Relaxed structures from a DFT study of a neutral Ge atom on Si's site in H-covered Si(111)

They can include metastable forms and reference structures, such as a clean host or a free molecule. Learned potentials proposed many of the starting structures, and made any amorphous part.

A slab (GeH18Si107), relaxed in r2SCAN+rVV10 with the first 27 atoms held:
126
Lattice="11.5311 0 0 -5.7655 9.9862 0 0 0 32.5" pbc="T T F"
H 0 2.219 6
H 3.844 2.219 6
H 7.687 2.219 6
H -1.922 5.548 6
H 1.922 5.548 6
H 5.766 5.548 6
H -3.844 8.877 6
H 0 8.877 6
H 3.844 8.877 6
Si 0 2.219 7.49
Si 3.844 2.219 7.49
Si 7.687 2.219 7.49
Si -1.922 5.548 7.49
Si 1.922 5.548 7.49
Si 5.766 5.548 7.49
Si -3.844 8.877 7.49
Si 0 8.877 7.49
Si 3.844 8.877 7.49
Si 1.922 1.11 8.275
Si 5.766 1.11 8.275
Si 9.609 1.11 8.275
Si 0 4.438 8.275
Si 3.844 4.438 8.275
Si 7.687 4.438 8.275
Si -1.922 7.767 8.275
Si 1.922 7.767 8.275
Si 5.766 7.767 8.275
Si 1.922 1.109 10.624
Si 5.766 1.109 10.624
Si 9.609 1.109 10.624
Si 0.001 4.438 10.624
Si 3.844 4.438 10.624
Si 7.688 4.438 10.624
Si -1.921 7.767 10.625
Si 1.922 7.767 10.624
Si 5.766 7.767 10.624
Si 0.001 -0.001 11.41
Si 3.845 -0.001 11.41
Si 7.688 -0.001 11.41
Si -1.921 3.328 11.41
Si 1.923 3.328 11.41
Si 5.767 3.328 11.41
Si -3.843 6.657 11.41
Si 0.001 6.657 11.41
Si 3.844 6.657 11.41
Si 0.001 -0.001 13.763
Si 3.845 -0.001 13.763
Si 7.689 -0.001 13.763
Si -1.92 3.328 13.763
Si 1.923 3.328 13.764
Si 5.767 3.328 13.763
Si -3.842 6.656 13.763
Si 0.002 6.656 13.764
Si 3.845 6.656 13.764
Si 0.002 2.218 14.549
Si 3.846 2.218 14.549
Si 7.689 2.218 14.548
Si -1.92 5.546 14.549
Si 1.924 5.547 14.55
Si 5.767 5.546 14.549
Si -3.842 8.876 14.547
Si 0.002 8.875 14.549
Si 3.845 8.875 14.549
Si 0.002 2.218 16.903
Si 3.846 2.218 16.903
Si 7.69 2.217 16.902
Si -1.919 5.546 16.903
Si 1.924 5.546 16.904
Si 5.768 5.546 16.903
Si -3.841 8.875 16.9
Si 0.003 8.875 16.903
Si 3.846 8.875 16.903
Si 1.925 1.107 17.686
Si 5.769 1.108 17.688
Si 9.612 1.108 17.688
Si 0.003 4.436 17.69
Si 3.847 4.437 17.69
Si 7.69 4.436 17.688
Si -1.919 7.765 17.686
Si 1.925 7.765 17.69
Si 5.769 7.766 17.686
Si 1.926 1.107 20.038
Si 5.769 1.108 20.041
Si 9.613 1.107 20.041
Si 0.004 4.436 20.044
Si 3.847 4.436 20.044
Si 7.691 4.436 20.041
Si -1.919 7.766 20.038
Si 1.925 7.765 20.044
Si 5.77 7.765 20.038
Si -1.918 3.326 20.828
Si 1.926 3.324 20.828
Si 5.77 3.326 20.829
Si -3.84 6.655 20.826
Si 0.001 6.656 20.828
Si 3.85 6.656 20.828
Si -5.761 9.983 20.826
Si -1.918 9.984 20.826
Si 1.926 9.984 20.828
Si -1.917 3.326 23.18
Si 1.927 3.3 23.178
Si 5.77 3.326 23.18
Si -3.84 6.656 23.177
Si -0.019 6.669 23.177
Si 3.87 6.667 23.177
Si -5.76 9.983 23.178
Si -1.918 9.984 23.178
Si 1.926 9.983 23.18
Si 0.002 2.21 23.943
Si 3.852 2.211 23.944
Si 7.693 2.216 23.942
Si -1.923 5.545 23.942
Si 5.777 5.545 23.944
Si -3.839 8.874 23.941
Si 0.001 8.879 23.944
Si 3.852 8.878 23.943
Ge 1.926 5.545 23.963
H 0.004 2.21 25.439
H 3.851 2.21 25.439
H 7.693 2.216 25.438
H -1.921 5.547 25.438
H 5.777 5.548 25.439
H -3.838 8.874 25.437
H 0 8.879 25.439
H 3.853 8.877 25.439
H 1.926 5.545 25.502

A slab (GeH18Si107), relaxed in r2SCAN+rVV10 with the first 27 atoms held:
126
Lattice="11.5311 0 0 -5.7655 9.9862 0 0 0 32.5" pbc="T T F"
H 0 2.219 6
H 3.844 2.219 6
H 7.687 2.219 6
H -1.922 5.548 6
H 1.922 5.548 6
H 5.766 5.548 6
H -3.844 8.877 6
H 0 8.877 6
H 3.844 8.877 6
Si 0 2.219 7.49
Si 3.844 2.219 7.49
Si 7.687 2.219 7.49
Si -1.922 5.548 7.49
Si 1.922 5.548 7.49
Si 5.766 5.548 7.49
Si -3.844 8.877 7.49
Si 0 8.877 7.49
Si 3.844 8.877 7.49
Si 1.922 1.11 8.275
Si 5.766 1.11 8.275
Si 9.609 1.11 8.275
Si 0 4.438 8.275
Si 3.844 4.438 8.275
Si 7.687 4.438 8.275
Si -1.922 7.767 8.275
Si 1.922 7.767 8.275
Si 5.766 7.767 8.275
Si 1.922 1.109 10.624
Si 5.766 1.11 10.624
Si 9.61 1.109 10.624
Si 0 4.438 10.624
Si 3.844 4.438 10.624
Si 7.688 4.438 10.624
Si -1.921 7.767 10.624
Si 1.922 7.767 10.624
Si 5.766 7.767 10.624
Si 0.001 -0.001 11.41
Si 3.845 0 11.41
Si 7.688 0 11.41
Si -1.921 3.328 11.41
Si 1.923 3.328 11.41
Si 5.766 3.328 11.41
Si -3.843 6.657 11.409
Si 0.001 6.657 11.41
Si 3.845 6.657 11.41
Si 0.001 -0.001 13.764
Si 3.845 -0.001 13.764
Si 7.689 -0.001 13.764
Si -1.921 3.328 13.764
Si 1.923 3.328 13.764
Si 5.767 3.328 13.764
Si -3.842 6.657 13.762
Si 0.001 6.657 13.764
Si 3.845 6.657 13.764
Si 0.002 2.218 14.549
Si 3.846 2.218 14.549
Si 7.689 2.218 14.549
Si -1.921 5.547 14.548
Si 1.924 5.547 14.549
Si 5.768 5.547 14.548
Si -3.842 8.875 14.548
Si 0.002 8.876 14.549
Si 3.846 8.876 14.549
Si 0.002 2.218 16.903
Si 3.846 2.218 16.903
Si 7.69 2.218 16.903
Si -1.92 5.547 16.902
Si 1.924 5.547 16.903
Si 5.769 5.547 16.902
Si -3.841 8.874 16.902
Si 0.002 8.875 16.903
Si 3.846 8.875 16.903
Si 1.925 1.106 17.686
Si 5.768 1.108 17.689
Si 9.612 1.108 17.689
Si 0.002 4.438 17.686
Si 3.848 4.438 17.686
Si 7.69 4.437 17.689
Si -1.919 7.765 17.689
Si 1.925 7.765 17.688
Si 5.769 7.766 17.689
Si 1.925 1.107 20.039
Si 5.769 1.108 20.042
Si 9.612 1.108 20.042
Si 0.002 4.437 20.039
Si 3.848 4.437 20.039
Si 7.691 4.436 20.043
Si -1.918 7.765 20.043
Si 1.925 7.765 20.042
Si 5.769 7.765 20.043
Si -1.917 3.326 20.829
Si 1.926 3.327 20.813
Si 5.769 3.326 20.829
Si -3.84 6.655 20.83
Si 0.005 6.655 20.829
Si 3.847 6.655 20.829
Si -5.762 9.985 20.829
Si -1.918 9.985 20.829
Si 1.926 9.984 20.828
Ge 1.927 3.326 23.203
Si 5.774 3.327 23.182
Si 9.609 3.327 23.181
Si -3.84 6.655 23.182
Si 0.002 6.659 23.181
Si 3.85 6.659 23.181
Si -1.915 9.98 23.181
Si 1.926 9.984 23.18
Si 5.767 9.98 23.181
Si 7.692 2.217 23.943
Si -1.917 5.545 23.945
Si 5.77 5.545 23.945
Si -3.839 8.874 23.945
Si 0.005 8.874 23.943
Si 3.848 8.874 23.943
Si -0.025 2.2 23.962
Si 3.878 2.199 23.962
Si 1.926 5.579 23.962
H 7.693 2.217 25.439
H -1.917 5.545 25.441
H 5.77 5.546 25.441
H -3.839 8.874 25.441
H 0.005 8.873 25.439
H 3.849 8.874 25.438
H -0.033 2.195 25.457
H 3.887 2.194 25.457
H 1.926 5.588 25.457

A slab (GeH18Si107), relaxed in r2SCAN+rVV10 with the first 27 atoms held:
126
Lattice="11.5311 0 0 -5.7655 9.9862 0 0 0 32.5" pbc="T T F"
H 0 2.219 6
H 3.844 2.219 6
H 7.687 2.219 6
H -1.922 5.548 6
H 1.922 5.548 6
H 5.766 5.548 6
H -3.844 8.877 6
H 0 8.877 6
H 3.844 8.877 6
Si 0 2.219 7.49
Si 3.844 2.219 7.49
Si 7.687 2.219 7.49
Si -1.922 5.548 7.49
Si 1.922 5.548 7.49
Si 5.766 5.548 7.49
Si -3.844 8.877 7.49
Si 0 8.877 7.49
Si 3.844 8.877 7.49
Si 1.922 1.11 8.275
Si 5.766 1.11 8.275
Si 9.609 1.11 8.275
Si 0 4.438 8.275
Si 3.844 4.438 8.275
Si 7.687 4.438 8.275
Si -1.922 7.767 8.275
Si 1.922 7.767 8.275
Si 5.766 7.767 8.275
Si 1.922 1.11 10.625
Si 5.766 1.11 10.624
Si 9.61 1.109 10.624
Si 0 4.438 10.624
Si 3.844 4.438 10.624
Si 7.688 4.438 10.624
Si -1.921 7.767 10.624
Si 1.922 7.767 10.624
Si 5.765 7.767 10.624
Si 0.001 0 11.41
Si 3.845 0 11.41
Si 7.688 0 11.41
Si -1.921 3.328 11.41
Si 1.923 3.328 11.411
Si 5.766 3.328 11.41
Si -3.843 6.657 11.408
Si 0.001 6.657 11.41
Si 3.844 6.657 11.41
Si 0.001 -0.001 13.764
Si 3.845 0 13.764
Si 7.689 -0.001 13.764
Si -1.92 3.328 13.764
Si 1.923 3.328 13.765
Si 5.767 3.328 13.764
Si -3.842 6.657 13.76
Si 0.002 6.657 13.764
Si 3.845 6.657 13.764
Si 3.846 2.218 14.55
Si 7.689 2.218 14.549
Si -1.921 5.548 14.547
Si 5.769 5.547 14.547
Si -3.842 8.875 14.547
Si 0.002 8.876 14.549
Si 3.846 8.876 14.549
Si 0.002 2.218 14.55
Si 1.924 5.547 14.55
Si 0.002 2.218 16.905
Si 3.846 2.218 16.904
Si 7.69 2.218 16.903
Si -1.921 5.548 16.9
Si 1.924 5.547 16.905
Si 5.77 5.548 16.9
Si -3.841 8.874 16.9
Si 0.002 8.875 16.903
Si 3.846 8.875 16.903
Si 1.925 1.105 17.686
Si 5.769 1.108 17.689
Si 9.612 1.108 17.689
Si 0 4.438 17.686
Si 3.849 4.438 17.686
Si 7.69 4.437 17.689
Si -1.919 7.766 17.689
Si 1.925 7.766 17.689
Si 5.769 7.766 17.689
Si 1.926 1.082 20.036
Si 5.769 1.108 20.042
Si 9.613 1.108 20.042
Si -0.02 4.45 20.036
Si 3.87 4.449 20.036
Si 7.691 4.437 20.043
Si -1.919 7.765 20.043
Si 1.925 7.765 20.042
Si 5.769 7.765 20.043
Ge 1.925 3.327 20.848
Si 5.774 3.327 20.83
Si 9.609 3.327 20.83
Si -3.84 6.655 20.83
Si 0.002 6.659 20.83
Si 3.85 6.659 20.829
Si -1.916 9.981 20.83
Si 1.926 9.984 20.829
Si 5.768 9.98 20.83
Si -1.917 3.327 23.182
Si 1.926 3.326 23.24
Si 5.769 3.327 23.182
Si -3.84 6.655 23.182
Si 0.004 6.655 23.182
Si 3.848 6.654 23.182
Si -5.761 9.984 23.182
Si -1.918 9.984 23.182
Si 1.926 9.984 23.181
Si 7.692 2.217 23.943
Si -1.918 5.546 23.945
Si 5.77 5.546 23.944
Si -3.839 8.874 23.944
Si 0.004 8.874 23.943
Si 3.849 8.874 23.943
Si -0.005 2.211 23.962
Si 3.858 2.211 23.962
Si 1.926 5.556 23.962
H 7.693 2.216 25.439
H -1.917 5.545 25.441
H 5.771 5.546 25.44
H -3.839 8.873 25.44
H 0.005 8.873 25.439
H 3.849 8.874 25.439
H -0.036 2.192 25.458
H 3.889 2.193 25.458
H 1.927 5.592 25.458

A slab (GeH18Si107), relaxed in r2SCAN+rVV10 with the first 27 atoms held:
126
Lattice="11.5311 0 0 -5.7655 9.9862 0 0 0 32.5" pbc="T T F"
H 0 2.219 6
H 3.844 2.219 6
H 7.687 2.219 6
H -1.922 5.548 6
H 1.922 5.548 6
H 5.766 5.548 6
H -3.844 8.877 6
H 0 8.877 6
H 3.844 8.877 6
Si 0 2.219 7.49
Si 3.844 2.219 7.49
Si 7.687 2.219 7.49
Si -1.922 5.548 7.49
Si 1.922 5.548 7.49
Si 5.766 5.548 7.49
Si -3.844 8.877 7.49
Si 0 8.877 7.49
Si 3.844 8.877 7.49
Si 1.922 1.11 8.275
Si 5.766 1.11 8.275
Si 9.609 1.11 8.275
Si 0 4.438 8.275
Si 3.844 4.438 8.275
Si 7.687 4.438 8.275
Si -1.922 7.767 8.275
Si 1.922 7.767 8.275
Si 5.766 7.767 8.275
Si 1.922 1.109 10.624
Si 5.766 1.11 10.625
Si 9.609 1.109 10.624
Si 0 4.438 10.625
Si 3.844 4.438 10.624
Si 7.688 4.438 10.624
Si -1.921 7.767 10.625
Si 1.922 7.767 10.625
Si 5.766 7.767 10.623
Si 3.845 0 11.411
Si 7.688 0 11.411
Si -1.921 3.328 11.41
Si 1.923 3.328 11.41
Si 5.767 3.328 11.411
Si -3.844 6.657 11.409
Si 0.001 6.657 11.41
Si 3.845 6.657 11.409
Si -5.765 9.985 11.409
Si 3.845 -0.001 13.765
Si 7.689 -0.001 13.765
Si -1.921 3.328 13.764
Si 1.924 3.328 13.764
Si 5.767 3.328 13.765
Si -3.844 6.658 13.762
Si 0.001 6.657 13.764
Si 3.847 6.658 13.762
Si -5.764 9.983 13.762
Si 0.002 2.215 14.546
Si -1.922 5.548 14.546
Si 1.926 5.548 14.546
Si 3.846 2.218 14.55
Si 7.689 2.218 14.55
Si 5.767 5.547 14.551
Si -3.842 8.876 14.551
Si 0.002 8.876 14.55
Si 3.846 8.876 14.551
Si 0.002 2.214 16.898
Si 3.846 2.218 16.904
Si 7.69 2.218 16.905
Si -1.923 5.549 16.898
Si 1.928 5.549 16.898
Si 5.768 5.546 16.906
Si -3.841 8.876 16.906
Si 0.002 8.876 16.905
Si 3.846 8.876 16.906
Si 1.925 1.109 17.691
Si 5.768 1.108 17.691
Si 9.612 1.109 17.691
Si 0.003 4.437 17.659
Si 3.846 4.436 17.691
Si 7.691 4.436 17.691
Si -1.918 7.765 17.691
Si 1.924 7.765 17.691
Si 5.768 7.766 17.691
Si 1.928 1.104 20.046
Si 5.769 1.108 20.045
Si 9.61 1.104 20.046
Ge 0.004 4.436 20.047
Si 3.852 4.436 20.046
Si 7.687 4.436 20.046
Si -1.92 7.769 20.046
Si 1.927 7.769 20.046
Si 5.769 7.765 20.045
Si 1.952 3.311 20.846
Si 5.77 3.326 20.833
Si 9.588 3.312 20.846
Si -3.84 6.655 20.832
Si 0.004 6.685 20.846
Si 3.847 6.655 20.832
Si -5.762 9.984 20.832
Si -1.917 9.984 20.833
Si 1.925 9.984 20.833
Si 1.931 3.323 23.195
Si 5.77 3.326 23.186
Si 9.609 3.324 23.194
Si -3.84 6.655 23.184
Si 0.004 6.66 23.194
Si 3.848 6.655 23.184
Si -5.761 9.983 23.184
Si -1.917 9.984 23.186
Si 1.925 9.984 23.186
Si 0.005 2.215 23.948
Si -1.918 5.546 23.949
Si 1.927 5.546 23.948
Si 5.77 5.545 23.947
Si -3.839 8.874 23.947
Si 3.848 8.874 23.946
Si 3.853 2.214 23.956
Si 7.688 2.214 23.956
Si 0.005 8.878 23.956
H 0.004 2.213 25.444
H -1.919 5.547 25.444
H 1.929 5.547 25.444
H 5.77 5.547 25.443
H -3.84 8.874 25.442
H 3.85 8.873 25.442
H 3.864 2.208 25.452
H 7.679 2.208 25.452
H 0.005 8.889 25.452

A slab (GeH18Si107), relaxed in r2SCAN+rVV10 with the first 27 atoms held:
126
Lattice="11.5311 0 0 -5.7655 9.9862 0 0 0 32.5" pbc="T T F"
H 0 2.219 6
H 3.844 2.219 6
H 7.687 2.219 6
H -1.922 5.548 6
H 1.922 5.548 6
H 5.766 5.548 6
H -3.844 8.877 6
H 0 8.877 6
H 3.844 8.877 6
Si 0 2.219 7.49
Si 3.844 2.219 7.49
Si 7.687 2.219 7.49
Si -1.922 5.548 7.49
Si 1.922 5.548 7.49
Si 5.766 5.548 7.49
Si -3.844 8.877 7.49
Si 0 8.877 7.49
Si 3.844 8.877 7.49
Si 1.922 1.11 8.275
Si 5.766 1.11 8.275
Si 9.609 1.11 8.275
Si 0 4.438 8.275
Si 3.844 4.438 8.275
Si 7.687 4.438 8.275
Si -1.922 7.767 8.275
Si 1.922 7.767 8.275
Si 5.766 7.767 8.275
Si 1.922 1.106 10.622
Si 5.766 1.109 10.625
Si 9.609 1.109 10.625
Si -0.003 4.44 10.622
Si 3.847 4.44 10.622
Si 7.688 4.438 10.626
Si -1.921 7.767 10.626
Si 1.922 7.767 10.625
Si 5.766 7.767 10.626
Si 0 0 11.413
Si 3.845 0 11.413
Si 7.688 0 11.413
Si -1.921 3.327 11.413
Si 1.923 3.328 11.383
Si 5.767 3.327 11.413
Si -3.843 6.657 11.413
Si 0.002 6.657 11.413
Si 3.844 6.657 11.413
Si 7.689 -0.001 13.767
Ge 1.924 3.328 13.771
Si 5.772 3.328 13.768
Si 9.606 3.328 13.768
Si -3.843 6.657 13.767
Si -0.001 6.661 13.768
Si 3.847 6.661 13.768
Si -1.918 9.982 13.768
Si 5.764 9.982 13.768
Si -0.024 2.204 14.566
Si 3.872 2.203 14.566
Si 7.689 2.218 14.554
Si -1.92 5.547 14.554
Si 5.767 5.547 14.554
Si 1.923 5.577 14.566
Si -3.842 8.876 14.554
Si 0.002 8.876 14.554
Si 3.845 8.876 14.554
Si -0.002 2.215 16.916
Si 3.851 2.215 16.916
Si 7.69 2.217 16.909
Si -1.92 5.547 16.908
Si 5.768 5.547 16.908
Si 1.924 5.552 16.916
Si -3.841 8.875 16.908
Si 0.003 8.876 16.909
Si 3.846 8.876 16.909
Si 1.925 1.107 17.694
Si 5.772 1.106 17.701
Si 9.609 1.106 17.701
Si 0.002 4.437 17.694
Si 3.847 4.437 17.694
Si 7.69 4.437 17.694
Si -1.919 7.766 17.694
Si 1.925 7.769 17.701
Si 5.768 7.766 17.694
Si 1.925 1.107 20.048
Si 0.003 4.437 20.048
Si 3.847 4.437 20.048
Si 7.691 4.437 20.048
Si -1.919 7.765 20.048
Si 5.769 7.765 20.048
Si 5.771 1.107 20.053
Si 9.611 1.107 20.053
Si 1.925 7.768 20.053
Si -1.918 3.327 20.835
Si 1.926 3.327 20.834
Si 5.77 3.327 20.835
Si -3.84 6.655 20.834
Si 0.003 6.655 20.835
Si 3.848 6.655 20.835
Si -5.761 9.984 20.835
Si -1.918 9.984 20.835
Si 1.926 9.984 20.844
Si -1.918 3.327 23.187
Si 1.926 3.326 23.186
Si 5.77 3.327 23.188
Si -3.84 6.655 23.187
Si 0.004 6.655 23.187
Si 3.848 6.655 23.187
Si -5.761 9.984 23.187
Si -1.918 9.984 23.187
Si 1.926 9.984 23.195
Si 0.005 2.217 23.949
Si 3.848 2.217 23.949
Si -1.917 5.545 23.95
Si 1.926 5.545 23.949
Si 5.77 5.546 23.95
Si -3.839 8.874 23.95
Si 7.692 2.218 23.952
Si 0.003 8.873 23.952
Si 3.85 8.873 23.952
H 0.005 2.217 25.445
H 3.848 2.217 25.445
H 7.693 2.223 25.448
H -1.917 5.546 25.446
H 1.926 5.544 25.444
H 5.771 5.546 25.446
H -3.839 8.873 25.445
H -0.001 8.87 25.448
H 3.855 8.87 25.448
